Relaxed crystal structures

Fe4Co4C (I4/mmm), relaxed in r2SCAN:
{"group": "I4/mmm", "cell": {"a": 5.602, "c": 6.336}, "sites": [["Fe", "4e", 0, 0, 0.2948], ["Fe", "4d", 0, 0.5, 0.25], ["Co", "8h", 0.244, 0.244, 0], ["C", "2a", 0, 0, 0]]}

WFe7C (I-4m2), relaxed in r2SCAN:
{"group": "I-4m2", "cell": {"a": 5.762, "c": 6.208}, "sites": [["Fe", "4e", 0, 0, 0.2973], ["Fe", "8g", 0.2399, 0.2399, 0], ["Fe", "2c", 0, 0.5, 0.25], ["W", "2d", 0, 0.5, 0.75], ["C", "2a", 0, 0, 0]]}

Fe6CSb2 (P-3m1), relaxed in r2SCAN:
{"group": "P-3m1", "cell": {"a": 5.579, "c": 4.385}, "sites": [["Fe", "6i", 0.8376, 0.1624, 0.2676], ["Sb", "2d", "1/3", "2/3", 0.2512], ["C", "1a", 0, 0, 0]]}

Fe6Sn2C (P-3m1), relaxed in r2SCAN:
{"group": "P-3m1", "cell": {"a": 5.558, "c": 4.375}, "sites": [["Fe", "6i", 0.8367, 0.1633, 0.2701], ["Sn", "2d", "1/3", "2/3", 0.2405], ["C", "1a", 0, 0, 0]]}

TaFe5C (P4/mmm), relaxed in r2SCAN:
{"group": "P4/mmm", "cell": {"a": 3.037, "c": 9.092}, "sites": [["Ta", "1a", 0, 0, 0], ["C", "1c", 0.5, 0.5, 0], ["Fe", "2h", 0.5, 0.5, 0.2141], ["Fe", "2g", 0, 0, 0.3501], ["Fe", "1d", 0.5, 0.5, 0.5]]}

WFe3C (P4/mmm), relaxed in r2SCAN:
{"group": "P4/mmm", "cell": {"a": 3.012, "c": 6.347}, "sites": [["W", "1a", 0, 0, 0], ["C", "1c", 0.5, 0.5, 0], ["Fe", "2h", 0.5, 0.5, 0.3023], ["Fe", "1b", 0, 0, 0.5]]}

TaFe3C (P4/mmm), relaxed in r2SCAN:
{"group": "P4/mmm", "cell": {"a": 3.063, "c": 6.375}, "sites": [["Ta", "1a", 0, 0, 0], ["C", "1c", 0.5, 0.5, 0], ["Fe", "2h", 0.5, 0.5, 0.3045], ["Fe", "1b", 0, 0, 0.5]]}

TaFeC (P4/mmm), relaxed in r2SCAN:
{"group": "P4/mmm", "cell": {"a": 3.085, "c": 3.82}, "sites": [["Ta", "1a", 0, 0, 0], ["C", "1c", 0.5, 0.5, 0], ["Fe", "1d", 0.5, 0.5, 0.5]]}

TaFe7C (Cmmm), relaxed in r2SCAN:
{"group": "Cmmm", "cell": {"a": 8.259, "b": 6.171, "c": 4.222}, "sites": [["Ta", "2a", 0, 0, 0], ["C", "2d", 0, 0, 0.5], ["Fe", "4h", 0.2418, 0, 0.5], ["Fe", "4j", 0, 0.3017, 0.5], ["Fe", "4e", 0.25, 0.25, 0], ["Fe", "2b", 0.5, 0, 0]]}

Ta2Fe6C (I4/mmm), relaxed in r2SCAN:
{"group": "I4/mmm", "cell": {"a": 4.288, "c": 12.303}, "sites": [["C", "2a", 0, 0, 0], ["Ta", "4c", 0, 0.5, 0], ["Fe", "4e", 0, 0, 0.1529], ["Fe", "4e", 0, 0, 0.3642], ["Fe", "4d", 0, 0.5, 0.25]]}

W2Fe6C (Cmmm), relaxed in r2SCAN:
{"group": "Cmmm", "cell": {"a": 5.899, "b": 12.362, "c": 2.971}, "sites": [["C", "2a", 0, 0, 0], ["W", "4h", 0.2495, 0, 0.5], ["Fe", "4i", 0, 0.1535, 0], ["Fe", "4i", 0, 0.369, 0], ["Fe", "4f", 0.25, 0.25, 0.5]]}

W2Fe6C (Pmmm), relaxed in r2SCAN:
{"group": "Pmmm", "cell": {"a": 5.911, "b": 6.198, "c": 2.957}, "sites": [["C", "1a", 0, 0, 0], ["W", "2j", 0.2496, 0, 0.5], ["Fe", "2m", 0, 0.3074, 0], ["Fe", "2o", 0.5, 0.2602, 0], ["Fe", "2l", 0.2677, 0.5, 0.5]]}
